Relaxed structures from a DFT study of one added water molecule (whole or as two hydroxyls) in amorphous Ga-Zn oxide (Ga:Zn = 1:5)

They can include metastable forms and reference structures, such as a clean host or a free molecule. Learned potentials proposed many of the starting structures, and made any amorphous part.

A periodic cell (Ga12O78Zn60), relaxed in r2SCAN:
150
Lattice="12.244 0 0 0 12.244 0 0 0 12.244" pbc="T T T"
O 2.652 9.677 0.024
O 10.323 9.94 0.178
O 5.011 11.937 0.236
Ga 0.993 3.551 0.266
Zn 5.815 10.172 0.324
Ga 3.806 8.242 0.352
Zn 7.647 2.421 0.537
O 0.06 0.322 0.622
Ga 8.792 8.997 0.565
O 0.923 5.313 0.737
O 9.559 2.462 0.917
Zn 2.817 5.689 1.246
Zn 5.817 4.378 1.265
Zn 11.498 6.244 1.332
Zn 11.235 11.176 1.48
O 9.701 5.599 1.616
O 5.165 8.862 1.614
O 3.107 1.328 1.748
O 0.515 2.735 1.812
O 0.33 9.815 1.798
Zn 5.088 0.675 1.916
Ga 1.22 1.022 1.892
O 2.733 7.622 1.924
Zn 2.256 9.836 1.926
O 9.501 11.972 1.879
O 6.244 2.377 2.005
O 4.073 4.507 2.009
O 8.172 8.97 2.309
Ga 9.689 1.524 2.459
O 6.481 5.928 2.564
Zn 6.562 7.853 2.625
Zn 8.401 5.621 3.035
O 12.215 6.887 3.043
Zn 7.928 11.446 2.979
O 5.97 11.556 3.029
Zn 3.564 2.82 3.132
Zn 12.089 8.866 3.335
Zn 4.918 9.877 3.295
O 0.896 0.249 3.521
O 3.111 10.5 3.52
O 8.255 1.329 3.586
Zn 0.142 3.513 3.581
Zn 4.939 5.331 3.628
Zn 1.922 7.096 3.581
O 10.841 2.172 3.714
Ga 6.84 2.593 3.844
O 2.013 3.691 4.014
Zn 9.079 8.862 3.98
O 7.959 4.103 4.338
Zn 10.893 6.403 4.339
O 5.231 3.518 4.357
O 8.989 6.917 4.431
O 5.927 8.587 4.434
Zn 2.517 0.092 4.511
O 4.044 1.196 4.6
O 3.439 6.215 4.618
O 10.832 9.186 4.716
Zn 11.793 0.824 4.764
O 11.246 4.553 4.816
O 8.312 10.807 4.764
Zn 9.713 3.385 4.873
O 1.178 8.445 4.867
Zn 5.58 12.13 4.856
Zn 2.501 9.764 5.228
Ga 2.595 4.736 5.37
Zn 8.652 0.663 5.487
O 6.622 1.448 5.46
Zn 4.755 7.512 5.615
Zn 6.971 9.69 5.759
Zn 7.143 4.921 5.95
O 10.479 0.081 5.978
Ga 4.897 2.318 6.002
Zn 10.008 10.451 6.055
Ga 12.166 8.471 6.247
O 0.38 1.74 6.321
O 2.127 11.427 6.272
O 11.167 6.908 6.385
Zn 9.206 7.187 6.414
O 3.695 8.872 6.428
O 5.642 10.974 6.428
O 9.214 2.482 6.514
O 3.545 3.59 6.512
O 5.698 6.142 6.602
O 1.343 4.982 6.723
Zn 11.621 4.975 6.711
O 8.615 9.046 6.717
O 6.221 3.464 7.05
Zn 1.715 2.839 7.061
Zn 0.388 11.913 7.103
O 11.73 10.068 7.154
Zn 3.796 11.324 7.301
Zn 10.959 1.942 7.435
O 8.323 5.776 7.417
O 4.541 1.01 7.498
Ga 7.679 2.485 7.571
Zn 4.72 4.758 7.657
O 1.081 8.075 7.889
Zn 6.256 12.152 7.867
Ga 2.915 8.552 8.038
O 7.932 0.737 8.133
O 10.96 3.897 8.177
Zn 1.65 6.157 8.224
Zn 6.717 6.74 8.2
O 3.463 6.897 8.594
Zn 8.622 8.983 8.646
O 11.943 0.591 8.715
Zn 9.165 4.7 8.827
O 2.153 2.604 8.878
Zn 11.986 9.18 8.919
O 6.813 8.569 8.977
O 3.397 10.096 8.951
Zn 3.814 1.586 9.19
O 7.964 3.187 9.326
O 10.244 8.563 9.406
O 4.439 4.398 9.497
Zn 5.282 9.685 9.613
O 5.838 11.499 9.633
Zn 8.588 1.313 9.9
Zn 0.976 1.487 9.924
O 1.094 5.338 9.878
Zn 11.636 4.344 9.965
O 6.393 6.027 9.997
Zn 2.641 4.062 10.075
Zn 4.439 6.31 10.19
Zn 11.457 11.639 10.181
Zn 6.245 3.928 10.287
O 0.438 10.222 10.427
O 9.962 5.289 10.54
O 2.547 0.463 10.561
O 5.03 2.003 10.697
Zn 10.26 7.222 10.742
Zn 2.417 10.787 10.685
O 10.041 0.411 10.859
Zn 6.898 7.699 10.877
Ga 5.883 0.406 11.027
O 12.176 2.828 11.113
O 5.18 8.612 11.255
Zn 1.269 6.541 11.392
O 7.565 0.925 11.559
O 3.243 6.645 11.712
O 2.667 3.35 11.86
O 8.534 7.425 11.851
O 11.858 7.396 11.892
Zn 3.428 1.563 11.983
O 7.631 10.21 12.023
Zn 10.983 1.652 12.124
O 7.112 4.204 12.122
Zn 12.209 9.276 12.117
Zn 8.864 11.686 12.121
Zn 8.775 5.307 12.191

A periodic cell (Ga12H2O79Zn60), relaxed in r2SCAN:
153
Lattice="12.244 0 0 0 12.244 0 0 0 12.244" pbc="T T T"
O 2.527 9.622 0.012
O 10.229 9.915 0.154
Ga 0.979 3.498 0.308
Zn 5.72 10.162 0.333
O 4.931 11.934 0.27
Ga 3.733 8.226 0.361
Zn 7.609 2.375 0.642
Ga 8.73 8.978 0.648
O 0.008 0.31 0.712
O 0.899 5.273 0.737
O 9.543 2.529 1.036
Zn 5.735 4.316 1.298
Zn 2.786 5.665 1.26
Zn 11.545 6.262 1.321
H 9.814 4.306 1.547
Zn 11.171 11.141 1.464
O 9.656 5.282 1.596
O 5.101 8.836 1.628
O 3.059 1.297 1.801
O 0.22 9.743 1.8
O 0.482 2.726 1.872
O 2.665 7.587 1.936
Zn 2.147 9.796 1.926
O 9.431 11.934 1.877
Zn 5.029 0.639 1.973
Ga 1.175 1.004 1.959
O 6.181 2.353 2.064
O 4.017 4.485 2.058
O 8.157 8.981 2.412
Ga 9.645 1.448 2.51
O 6.437 5.921 2.571
Zn 6.512 7.863 2.665
O 12.117 6.87 3.043
Zn 7.875 11.304 2.965
O 5.916 11.507 3.054
Zn 3.531 2.785 3.18
Zn 8.274 5.593 3.168
Zn 4.833 9.846 3.313
Zn 11.98 8.866 3.383
O 3.029 10.462 3.509
O 0.871 0.205 3.572
O 8.195 1.301 3.612
Zn 1.874 7.074 3.596
Zn 0.121 3.42 3.684
Zn 4.897 5.312 3.662
O 10.801 2.095 3.761
Ga 6.788 2.553 3.905
O 1.989 3.65 4.062
Zn 9.01 8.88 4.185
O 5.198 3.51 4.411
O 7.923 4.054 4.398
Zn 10.863 6.351 4.387
O 8.975 6.878 4.429
Zn 2.506 0.071 4.533
O 5.852 8.562 4.454
O 4.037 1.166 4.62
O 3.395 6.184 4.652
Zn 11.753 0.725 4.805
O 11.189 4.489 4.846
O 10.804 9.194 4.825
O 8.213 10.818 4.81
Zn 9.672 3.3 4.934
O 1.136 8.4 4.856
Zn 5.587 12.087 4.891
Zn 2.442 9.732 5.231
Ga 2.571 4.696 5.415
Zn 8.623 0.556 5.453
O 6.583 1.42 5.521
Zn 4.71 7.477 5.66
Zn 6.902 9.643 5.807
O 10.438 0.028 6.014
Zn 7.089 4.878 6.014
Ga 4.853 2.28 6.057
O 0.35 1.736 6.304
Ga 12.138 8.431 6.253
O 2.11 11.4 6.275
O 11.161 6.846 6.369
O 3.641 8.85 6.442
Zn 9.984 10.415 6.365
Zn 9.221 7.129 6.522
O 5.604 10.944 6.479
O 9.162 2.398 6.564
O 3.514 3.559 6.57
Zn 11.592 4.924 6.741
O 5.675 6.133 6.662
O 8.534 8.927 6.657
O 1.308 4.928 6.755
Zn 1.668 2.8 7.117
O 6.17 3.426 7.11
Zn 0.401 11.875 7.14
O 11.812 10.017 7.196
Zn 3.755 11.252 7.317
Zn 10.93 1.886 7.438
O 8.289 5.706 7.44
O 4.473 0.964 7.531
Ga 7.635 2.448 7.614
Zn 4.678 4.756 7.702
O 1.052 7.976 7.896
Zn 6.175 12.133 7.929
Ga 2.859 8.501 8.05
O 10.921 3.858 8.207
O 7.825 0.743 8.296
Zn 1.632 6.091 8.261
Zn 6.743 6.742 8.253
H 8.893 11.672 8.487
O 3.447 6.859 8.615
O 9.486 10.9 8.625
O 11.907 0.591 8.694
Zn 8.612 9.167 8.68
Zn 9.148 4.673 8.846
O 2.082 2.55 8.937
Zn 11.892 9.015 8.937
O 6.815 8.564 9.028
O 3.326 10.045 8.97
Zn 3.719 1.494 9.226
O 10.196 8.15 9.159
O 7.906 3.2 9.37
O 4.399 4.407 9.549
Zn 5.223 9.641 9.617
O 5.767 11.457 9.689
Zn 11.017 11.48 9.8
O 1.059 5.282 9.913
Zn 0.883 1.396 9.976
Zn 8.535 1.433 10.045
Zn 11.609 4.272 9.993
Zn 2.616 3.998 10.121
O 6.407 6.018 10.07
Zn 4.44 6.316 10.224
Zn 6.16 3.866 10.309
O 0.241 10.213 10.368
O 2.477 0.398 10.594
O 9.91 5.201 10.6
O 4.973 1.969 10.695
Zn 10.227 7.146 10.725
Zn 2.23 10.728 10.652
O 9.989 0.473 10.913
Zn 6.887 7.745 10.898
Ga 5.83 0.386 11.061
O 12.143 2.79 11.172
O 5.117 8.588 11.274
Zn 1.232 6.513 11.393
O 7.494 0.899 11.657
O 3.2 6.616 11.73
O 2.652 3.287 11.91
O 11.796 7.364 11.913
Zn 3.369 1.473 12.02
Zn 8.544 5.33 12.028
O 8.506 7.373 11.951
Zn 12.121 9.282 12.068
O 7.555 10.152 12.077
Zn 8.82 11.624 12.068
Zn 10.951 1.608 12.177
O 7.023 4.13 12.159

A periodic cell (Ga12H2O79Zn60), relaxed in HSE06:
153
Lattice="12.244 0 0 0 12.244 0 0 0 12.244" pbc="T T T"
O 2.544 9.627 0.014
O 10.22 9.918 0.18
Ga 0.971 3.5 0.302
Zn 5.722 10.155 0.338
O 4.944 11.932 0.286
Ga 3.733 8.227 0.358
Zn 7.609 2.378 0.632
O 12.241 0.331 0.727
O 0.9 5.271 0.728
Ga 8.724 8.972 0.651
O 9.537 2.533 1.042
Zn 2.795 5.661 1.238
Zn 5.754 4.309 1.321
Zn 11.551 6.26 1.317
H 9.806 4.306 1.537
Zn 11.17 11.153 1.469
O 9.658 5.278 1.594
O 5.095 8.83 1.628
O 3.055 1.3 1.8
O 0.219 9.752 1.801
O 0.489 2.741 1.872
O 2.67 7.577 1.931
Zn 2.146 9.793 1.921
O 9.428 11.952 1.886
Zn 5.026 0.637 1.983
Ga 1.171 1.021 1.961
O 4.018 4.481 2.05
O 6.201 2.349 2.078
O 8.168 8.895 2.402
Ga 9.647 1.461 2.513
O 6.436 5.906 2.579
Zn 6.498 7.85 2.663
O 12.119 6.86 3.042
Zn 7.877 11.403 3.02
O 5.914 11.514 3.078
Zn 3.522 2.793 3.179
Zn 8.272 5.586 3.172
Zn 4.841 9.844 3.309
Zn 11.989 8.85 3.373
O 3.033 10.453 3.511
O 0.875 0.222 3.566
O 8.209 1.299 3.632
Zn 1.881 7.076 3.593
Zn 0.123 3.438 3.68
Zn 4.883 5.3 3.655
O 10.8 2.108 3.755
Ga 6.79 2.552 3.917
O 1.989 3.663 4.069
Zn 9.007 8.852 4.16
O 5.197 3.505 4.409
O 7.922 4.046 4.404
Zn 10.871 6.351 4.394
O 8.98 6.853 4.44
Zn 2.503 0.06 4.53
O 5.853 8.559 4.456
O 4.028 1.169 4.626
O 3.396 6.18 4.655
Zn 11.769 0.764 4.802
O 11.188 4.489 4.849
O 10.797 9.164 4.803
O 8.233 10.822 4.826
Zn 9.673 3.302 4.939
O 1.133 8.398 4.851
Zn 5.571 12.1 4.911
Zn 2.435 9.731 5.231
Ga 2.578 4.698 5.42
Zn 8.656 0.564 5.485
O 6.578 1.427 5.521
Zn 4.709 7.478 5.665
Zn 6.903 9.652 5.801
O 10.48 0.009 6.009
Zn 7.094 4.878 6.027
Ga 4.851 2.281 6.051
Ga 12.141 8.421 6.246
O 0.352 1.759 6.307
Zn 9.985 10.394 6.311
O 2.091 11.396 6.272
O 11.171 6.842 6.372
O 3.634 8.849 6.439
Zn 9.229 7.124 6.514
O 5.599 10.943 6.484
O 9.166 2.381 6.565
O 3.52 3.56 6.565
O 8.53 8.917 6.646
Zn 11.611 4.921 6.734
O 5.675 6.133 6.668
O 1.323 4.93 6.761
Zn 1.683 2.803 7.122
O 6.175 3.419 7.105
Zn 0.356 11.859 7.125
O 11.795 9.994 7.181
Zn 3.74 11.252 7.309
Zn 10.951 1.903 7.449
O 8.293 5.708 7.442
O 4.465 0.962 7.528
Ga 7.634 2.439 7.609
Zn 4.689 4.742 7.702
O 1.058 7.984 7.89
Zn 6.159 12.136 7.938
Ga 2.858 8.507 8.045
O 10.925 3.863 8.203
O 7.82 0.734 8.277
Zn 1.637 6.105 8.262
Zn 6.749 6.749 8.251
H 8.889 11.668 8.479
O 3.445 6.873 8.614
O 9.479 10.905 8.633
O 11.909 0.591 8.695
Zn 8.626 9.167 8.662
Zn 9.15 4.664 8.843
O 2.09 2.546 8.94
Zn 11.887 9.013 8.927
O 6.823 8.57 9.025
O 3.327 10.042 8.965
Zn 3.718 1.481 9.232
O 10.198 8.146 9.161
O 7.906 3.19 9.356
O 4.403 4.413 9.55
Zn 5.228 9.645 9.618
O 5.755 11.466 9.699
Zn 11.006 11.489 9.797
O 1.064 5.284 9.907
Zn 0.888 1.399 9.972
Zn 8.514 1.409 10.035
Zn 11.61 4.279 9.991
Zn 2.621 3.993 10.122
O 6.404 6.025 10.065
Zn 4.438 6.324 10.214
Zn 6.17 3.886 10.308
O 0.227 10.208 10.366
O 2.469 0.392 10.6
O 9.909 5.201 10.593
O 4.959 1.959 10.705
Zn 10.222 7.145 10.727
Zn 2.218 10.72 10.65
O 9.977 0.473 10.918
Zn 6.887 7.751 10.887
Ga 5.819 0.384 11.074
O 12.138 2.795 11.172
O 5.12 8.592 11.276
Zn 1.231 6.507 11.391
O 7.484 0.9 11.652
O 3.203 6.624 11.726
O 2.638 3.285 11.909
O 8.506 7.378 11.938
O 11.798 7.365 11.91
Zn 3.36 1.475 12.018
Zn 8.548 5.338 12.027
Zn 12.095 9.284 12.07
O 7.557 10.151 12.094
Zn 8.814 11.626 12.084
Zn 10.941 1.614 12.17
O 7.025 4.134 12.158

A periodic cell (Ga12O78Zn60), relaxed in HSE06:
150
Lattice="12.244 0 0 0 12.244 0 0 0 12.244" pbc="T T T"
O 2.664 9.68 0.025
O 10.313 9.944 0.189
O 5.022 11.937 0.249
Ga 0.984 3.552 0.262
Zn 5.813 10.166 0.326
Ga 3.804 8.243 0.351
Zn 7.646 2.422 0.533
O 0.052 0.34 0.636
Ga 8.787 8.994 0.564
O 0.924 5.31 0.731
O 9.553 2.453 0.924
Zn 2.825 5.686 1.226
Zn 5.834 4.372 1.286
Zn 11.499 6.247 1.328
Zn 11.233 11.185 1.475
O 9.703 5.592 1.613
O 5.16 8.856 1.614
O 3.1 1.328 1.75
O 0.52 2.748 1.812
O 0.323 9.819 1.799
Zn 5.086 0.672 1.927
Ga 1.214 1.038 1.898
O 2.738 7.613 1.921
Zn 2.25 9.832 1.92
O 9.496 11.982 1.884
O 6.256 2.375 2.019
O 4.072 4.503 2.002
O 8.184 8.904 2.296
Ga 9.69 1.526 2.463
O 6.48 5.918 2.571
Zn 6.55 7.846 2.626
Zn 8.402 5.627 3.036
O 12.215 6.883 3.042
Zn 7.926 11.495 3.01
O 5.967 11.557 3.046
Zn 3.555 2.828 3.129
Zn 12.092 8.856 3.33
Zn 4.921 9.873 3.291
O 0.898 0.266 3.522
O 3.112 10.492 3.519
O 8.264 1.334 3.6
Zn 0.14 3.527 3.578
Zn 4.928 5.319 3.621
Zn 1.926 7.099 3.578
O 10.839 2.178 3.71
Ga 6.841 2.597 3.855
O 2.01 3.693 4.025
Zn 9.068 8.858 3.977
O 7.957 4.102 4.342
Zn 10.898 6.409 4.345
O 5.229 3.513 4.358
O 8.993 6.911 4.435
O 5.922 8.581 4.437
Zn 2.52 0.081 4.504
O 4.044 1.194 4.605
O 3.438 6.207 4.62
O 10.834 9.166 4.71
Zn 11.797 0.847 4.765
O 11.241 4.556 4.816
O 8.321 10.775 4.75
Zn 9.71 3.387 4.872
O 1.178 8.444 4.864
Zn 5.578 12.14 4.869
Zn 2.499 9.761 5.227
Ga 2.603 4.732 5.374
Zn 8.669 0.68 5.503
O 6.627 1.453 5.462
Zn 4.75 7.508 5.621
Zn 6.969 9.691 5.757
O 10.485 0.071 5.967
Ga 4.897 2.316 5.996
Zn 7.149 4.924 5.963
Zn 10.015 10.442 6.033
Ga 12.166 8.473 6.235
O 0.385 1.735 6.331
O 2.126 11.424 6.267
O 11.178 6.91 6.388
Zn 9.218 7.191 6.411
O 3.692 8.872 6.428
O 5.647 10.974 6.431
O 9.218 2.483 6.519
O 3.551 3.586 6.509
O 5.698 6.142 6.612
O 1.355 4.976 6.725
Zn 11.636 4.978 6.701
O 8.615 9.046 6.717
O 6.226 3.456 7.045
Zn 1.721 2.842 7.068
O 11.734 10.062 7.146
Zn 0.381 11.908 7.103
Zn 3.794 11.316 7.292
Zn 10.973 1.952 7.441
O 8.33 5.784 7.418
O 4.538 1.006 7.496
Ga 7.68 2.481 7.568
Zn 4.731 4.741 7.657
O 1.086 8.079 7.881
Zn 6.245 12.158 7.876
Ga 2.913 8.556 8.033
O 7.929 0.736 8.123
O 10.969 3.902 8.171
Zn 1.655 6.165 8.223
Zn 6.725 6.747 8.2
O 3.459 6.909 8.592
Zn 8.625 9.008 8.639
O 11.945 0.589 8.722
Zn 9.174 4.694 8.819
O 2.16 2.598 8.88
Zn 11.987 9.168 8.91
O 3.399 10.09 8.947
O 6.823 8.574 8.98
Zn 3.809 1.567 9.194
O 7.965 3.185 9.314
O 10.242 8.573 9.405
O 4.444 4.407 9.502
Zn 5.286 9.687 9.614
O 5.837 11.503 9.642
Zn 8.569 1.303 9.898
Zn 0.978 1.493 9.926
O 1.101 5.337 9.872
Zn 11.639 4.35 9.962
O 6.39 6.037 9.994
Zn 2.649 4.053 10.078
Zn 4.437 6.322 10.18
Zn 11.438 11.633 10.168
Zn 6.256 3.954 10.287
O 0.423 10.218 10.424
O 9.966 5.295 10.529
O 2.536 0.455 10.566
O 5.013 1.988 10.703
Zn 10.257 7.229 10.739
Zn 2.4 10.779 10.681
O 10.031 0.408 10.858
Zn 6.899 7.706 10.869
Ga 5.874 0.404 11.036
O 12.169 2.833 11.114
O 5.181 8.615 11.258
Zn 1.267 6.532 11.39
O 7.554 0.928 11.555
O 3.246 6.652 11.709
O 8.537 7.431 11.84
O 2.65 3.342 11.859
O 11.859 7.396 11.887
Zn 3.418 1.56 11.983
O 7.631 10.21 12.035
Zn 10.974 1.653 12.117
O 7.113 4.205 12.121
Zn 12.186 9.276 12.118
Zn 8.856 11.69 12.13
Zn 8.781 5.313 12.184

A periodic cell (Ga12H2O79Zn60), relaxed in r2SCAN:
153
Lattice="12.244 0 0 0 12.244 0 0 0 12.244" pbc="T T T"
O 10.309 10.05 0.177
Zn 5.891 10.197 0.216
O 5.051 11.955 0.229
Ga 1.034 3.584 0.272
Ga 3.82 8.304 0.275
Ga 8.777 9.076 0.422
Zn 7.642 2.471 0.581
O 0.936 5.358 0.694
O 12.215 0.299 0.759
O 9.555 2.533 0.945
Zn 5.797 4.407 1.23
Zn 2.831 5.744 1.21
Zn 11.507 6.294 1.26
O 5.15 8.963 1.531
O 9.704 5.676 1.568
O 3.112 1.335 1.738
O 0.363 9.807 1.745
Zn 11.174 11.12 1.718
O 0.542 2.76 1.809
Zn 5.096 0.697 1.907
Ga 1.218 1.028 1.902
O 2.777 7.668 1.886
Zn 2.264 9.857 1.867
O 9.427 12.023 1.897
O 6.231 2.418 2.021
O 4.069 4.547 1.984
O 8.037 9.031 2.124
Ga 9.679 1.567 2.468
O 6.483 5.962 2.529
Zn 6.481 7.88 2.528
Zn 8.396 5.602 2.98
O 0.015 6.916 2.974
Zn 3.57 2.849 3.109
Zn 7.942 11.538 3.09
O 5.978 11.616 3.052
Zn 4.921 9.951 3.244
Zn 12.075 8.858 3.319
O 0.941 0.286 3.547
Zn 1.947 7.144 3.532
O 3.099 10.516 3.489
O 8.272 1.433 3.636
Zn 0.181 3.455 3.637
Zn 4.935 5.376 3.596
Zn 9.149 8.676 3.606
O 10.86 2.15 3.713
Ga 6.827 2.641 3.862
O 10.581 9.83 3.932
O 2.046 3.757 3.983
Zn 10.973 6.337 4.245
O 7.968 4.147 4.332
O 9.088 6.911 4.313
O 5.229 3.59 4.362
O 5.936 8.651 4.369
Zn 2.559 0.119 4.508
O 4.053 1.248 4.595
O 3.444 6.277 4.573
Zn 11.878 0.883 4.8
O 11.231 4.527 4.784
Zn 9.702 3.357 4.858
O 1.097 8.476 4.851
Zn 5.639 12.182 4.891
O 8.171 11.157 4.972
Zn 2.441 9.812 5.181
Ga 2.61 4.798 5.346
O 6.584 1.546 5.506
Zn 8.738 0.696 5.557
Zn 4.771 7.574 5.55
Zn 6.973 9.746 5.714
Zn 10.021 10.402 5.745
Zn 7.111 4.935 5.922
O 10.669 0.019 6.029
Ga 4.878 2.382 6.001
O 0.298 2.13 6.183
O 11.21 6.892 6.232
Zn 9.253 7.165 6.328
O 2.028 11.453 6.263
Ga 0.124 8.288 6.41
O 3.618 8.865 6.355
O 5.579 10.988 6.444
O 9.216 2.425 6.515
O 3.541 3.662 6.517
O 5.695 6.188 6.539
O 8.653 9.006 6.474
Zn 11.666 4.917 6.657
O 1.365 5.14 6.671
O 11.637 9.877 7.022
Zn 0.197 11.73 7.046
Zn 1.746 2.877 7.057
O 6.209 3.522 7.085
O 8.345 5.782 7.334
Zn 3.723 11.371 7.266
Zn 11.019 2.007 7.435
O 4.482 1.048 7.484
Ga 7.66 2.504 7.558
Zn 4.716 4.848 7.66
Zn 6.186 12.216 7.848
O 1.142 8.061 7.993
Ga 2.982 8.558 8.024
Zn 6.753 6.782 8.109
O 7.883 0.778 8.233
O 10.961 3.946 8.171
Zn 1.744 6.123 8.266
Zn 8.707 9.029 8.422
O 11.942 0.594 8.626
O 3.549 6.903 8.551
Zn 9.186 4.785 8.791
H 8.535 11.625 8.82
O 2.132 2.63 8.876
O 6.853 8.593 8.858
Zn 11.87 9.142 8.93
O 3.41 10.119 8.914
O 10.265 8.154 9.076
Zn 3.787 1.6 9.194
O 7.97 3.269 9.29
O 8.918 10.842 9.311
O 4.441 4.435 9.499
Zn 5.331 9.706 9.525
O 5.841 11.531 9.622
Zn 0.945 1.475 9.886
O 1.116 5.34 9.89
O 6.435 6.044 9.913
Zn 8.623 1.557 10.003
Zn 11.654 4.335 9.968
Zn 2.662 4.061 10.097
H 8.343 10.703 10.112
Zn 11.273 11.679 10.08
Zn 4.491 6.345 10.187
Zn 6.251 3.978 10.256
O 0.319 10.284 10.332
O 2.516 0.477 10.552
O 9.968 5.236 10.551
Zn 2.36 10.802 10.61
O 5.014 2.019 10.677
Zn 10.288 7.177 10.679
Zn 6.957 7.731 10.737
O 10.065 0.612 10.898
Ga 5.898 0.444 11.014
O 12.224 2.836 11.122
O 5.223 8.629 11.178
Zn 1.273 6.601 11.362
O 7.56 0.994 11.579
O 3.257 6.692 11.669
O 8.567 7.481 11.752
O 11.861 7.471 11.837
O 7.69 10.314 11.774
O 2.711 3.371 11.88
Zn 3.423 1.561 11.978
O 7.102 4.238 12.101
Zn 12.183 9.378 12.091
Zn 11.05 1.704 12.22
Zn 8.777 5.321 12.16
O 2.63 9.698 12.181
Zn 8.924 11.824 12.186

A periodic cell (Ga12H2O79Zn60), relaxed in HSE06:
153
Lattice="12.244 0 0 0 12.244 0 0 0 12.244" pbc="T T T"
O 10.3 10.046 0.184
Zn 5.885 10.192 0.221
O 5.062 11.953 0.243
Ga 1.027 3.588 0.267
Ga 3.82 8.304 0.272
Ga 8.771 9.075 0.42
Zn 7.639 2.471 0.578
O 0.938 5.357 0.692
O 12.217 0.324 0.76
O 9.549 2.524 0.953
Zn 2.84 5.743 1.193
Zn 5.814 4.4 1.253
Zn 11.509 6.299 1.26
O 5.143 8.954 1.532
O 9.705 5.667 1.566
O 3.108 1.337 1.736
O 0.362 9.817 1.738
Zn 11.18 11.138 1.682
O 0.546 2.774 1.807
Zn 5.094 0.693 1.918
Ga 1.215 1.047 1.905
O 2.777 7.663 1.882
Zn 2.265 9.851 1.858
O 9.425 12.028 1.902
O 6.242 2.417 2.033
O 4.069 4.545 1.979
O 8.039 8.984 2.112
Ga 9.679 1.567 2.473
O 6.481 5.953 2.536
Zn 6.468 7.872 2.531
Zn 8.396 5.601 2.983
O 0.008 6.924 2.974
Zn 3.564 2.856 3.106
O 5.978 11.616 3.065
Zn 7.941 11.578 3.115
Zn 4.926 9.947 3.241
Zn 12.081 8.871 3.311
O 0.945 0.303 3.543
Zn 1.945 7.149 3.528
O 3.101 10.509 3.486
O 8.28 1.437 3.647
Zn 0.179 3.469 3.628
Zn 4.924 5.364 3.592
Zn 9.142 8.661 3.598
O 10.859 2.155 3.708
Ga 6.831 2.643 3.872
O 2.044 3.759 3.991
O 10.576 9.791 3.953
O 7.969 4.143 4.337
Zn 10.977 6.335 4.25
O 9.093 6.899 4.316
O 5.229 3.585 4.361
O 5.933 8.646 4.373
Zn 2.562 0.111 4.498
O 4.056 1.244 4.596
O 3.44 6.271 4.574
Zn 11.882 0.9 4.796
O 11.229 4.525 4.786
O 1.097 8.48 4.845
Zn 9.702 3.352 4.86
Zn 5.641 12.189 4.903
O 8.174 11.159 4.981
Zn 2.442 9.81 5.178
Ga 2.618 4.793 5.348
O 6.586 1.552 5.507
Zn 8.755 0.691 5.571
Zn 4.766 7.569 5.557
Zn 6.974 9.749 5.714
Zn 10.027 10.398 5.744
Zn 7.12 4.935 5.935
O 10.681 0.012 6.02
Ga 4.879 2.377 5.992
O 0.313 2.111 6.198
O 11.223 6.897 6.23
Zn 9.265 7.17 6.323
O 2.031 11.451 6.254
Ga 0.126 8.297 6.399
O 3.615 8.865 6.356
O 5.58 10.988 6.447
O 9.219 2.422 6.522
O 3.55 3.658 6.51
O 5.695 6.185 6.547
O 8.652 9.005 6.48
Zn 11.68 4.923 6.649
O 1.38 5.122 6.678
O 11.649 9.877 7.024
Zn 0.197 11.735 7.046
Zn 1.757 2.882 7.062
O 6.217 3.513 7.08
O 8.352 5.791 7.334
Zn 3.722 11.366 7.258
Zn 11.032 2.013 7.436
O 4.479 1.045 7.48
Ga 7.661 2.496 7.555
Zn 4.731 4.823 7.658
Zn 6.174 12.219 7.856
O 1.145 8.062 7.977
Ga 2.977 8.562 8.018
Zn 6.76 6.786 8.108
O 7.877 0.774 8.229
O 10.971 3.951 8.165
Zn 1.748 6.131 8.263
Zn 8.708 9.045 8.424
O 11.942 0.593 8.634
O 3.542 6.917 8.552
Zn 9.195 4.774 8.781
H 8.507 11.63 8.831
O 2.141 2.628 8.879
O 6.856 8.595 8.858
Zn 11.877 9.132 8.92
O 3.407 10.114 8.909
O 10.264 8.165 9.079
Zn 3.783 1.581 9.196
O 7.971 3.266 9.279
O 8.893 10.853 9.321
O 4.449 4.443 9.503
Zn 5.331 9.708 9.527
O 5.831 11.535 9.631
Zn 0.949 1.484 9.886
O 1.125 5.341 9.884
O 6.431 6.055 9.91
Zn 8.604 1.544 10.001
Zn 11.659 4.344 9.962
Zn 2.673 4.054 10.099
H 8.327 10.704 10.12
Zn 11.259 11.681 10.072
Zn 4.488 6.355 10.175
Zn 6.268 4.007 10.254
O 0.303 10.28 10.331
O 9.971 5.24 10.541
O 2.504 0.47 10.555
Zn 2.344 10.796 10.606
O 4.993 2.002 10.685
Zn 10.282 7.181 10.675
Zn 6.956 7.738 10.73
O 10.056 0.612 10.903
Ga 5.886 0.442 11.023
O 12.219 2.845 11.122
O 5.226 8.634 11.183
Zn 1.273 6.589 11.362
O 7.547 0.997 11.576
O 3.262 6.697 11.668
O 8.568 7.489 11.742
O 11.861 7.466 11.83
O 7.688 10.316 11.785
O 2.697 3.369 11.881
Zn 3.412 1.561 11.975
O 7.104 4.239 12.101
Zn 12.164 9.369 12.088
Zn 11.04 1.715 12.211
Zn 8.785 5.323 12.155
O 2.643 9.699 12.179
Zn 8.912 11.828 12.191
